Relaxed surfaces of ZrTa2N (P4/nmm)

Miller indices refer to the conventional cell with roughly a = 3.3 Å, c = 11.2 Å. A slab's termination, or an adsorbate's site, needn't be the most stable one. Unless it was free, the lattice is the bulk crystal's, which may come from another functional.

A (001) slab with H added as an adsorbate (HN8Ta16Zr8), relaxed in r2SCAN with the first 20 atoms held:
33
Lattice="6.6458 0 0 0 6.6458 0 0 0 23.9448" pbc="T T F"
N 0.831 0.831 6.2
N 4.154 0.831 6.2
N 0.831 4.154 6.2
N 4.154 4.154 6.2
Zr 2.492 2.492 6.401
Zr 5.815 2.492 6.401
Zr 2.492 5.815 6.401
Zr 5.815 5.815 6.401
Ta 0.831 0.831 8.358
Ta 4.154 0.831 8.358
Ta 0.831 4.154 8.358
Ta 4.154 4.154 8.358
Ta 2.492 2.492 9.908
Ta 5.815 2.492 9.908
Ta 2.492 5.815 9.908
Ta 5.815 5.815 9.908
Ta 0.831 0.831 11.536
Ta 4.154 0.831 11.536
Ta 0.831 4.154 11.536
Ta 4.154 4.154 11.536
Ta 2.497 2.492 13.122
Ta 5.815 2.492 13.099
Ta 2.49 5.815 13.098
Ta 5.816 5.815 13.075
Zr 0.787 0.792 15.022
Zr 4.195 0.784 15.015
Zr 0.787 4.193 15.022
Zr 4.195 4.2 15.015
N 5.812 2.492 15.267
N 2.491 5.815 15.268
N 5.813 5.815 15.26
N 2.475 2.492 15.422
H 2.553 2.492 16.443

A (001) slab with H added as an adsorbate (HN8Ta16Zr8), relaxed in r2SCAN with the first 20 atoms held:
33
Lattice="6.6458 0 0 0 6.6458 0 0 0 23.9448" pbc="T T F"
N 0.831 0.831 6.2
N 4.154 0.831 6.2
N 0.831 4.154 6.2
N 4.154 4.154 6.2
Zr 2.492 2.492 6.401
Zr 5.815 2.492 6.401
Zr 2.492 5.815 6.401
Zr 5.815 5.815 6.401
Ta 0.831 0.831 8.358
Ta 4.154 0.831 8.358
Ta 0.831 4.154 8.358
Ta 4.154 4.154 8.358
Ta 2.492 2.492 9.908
Ta 5.815 2.492 9.908
Ta 2.492 5.815 9.908
Ta 5.815 5.815 9.908
Ta 0.831 0.831 11.536
Ta 4.154 0.831 11.536
Ta 0.831 4.154 11.536
Ta 4.154 4.154 11.536
Ta 2.486 2.486 13.113
Ta 5.821 2.486 13.113
Ta 2.486 5.821 13.113
Ta 5.821 5.821 13.113
Zr 4.154 4.154 15.009
Zr 4.154 0.831 15.07
Zr 0.831 4.154 15.07
N 2.454 2.454 15.233
N 5.853 2.454 15.233
N 2.454 5.853 15.233
N 5.853 5.853 15.233
Zr 0.831 0.831 15.513
H 0.831 0.831 17.407
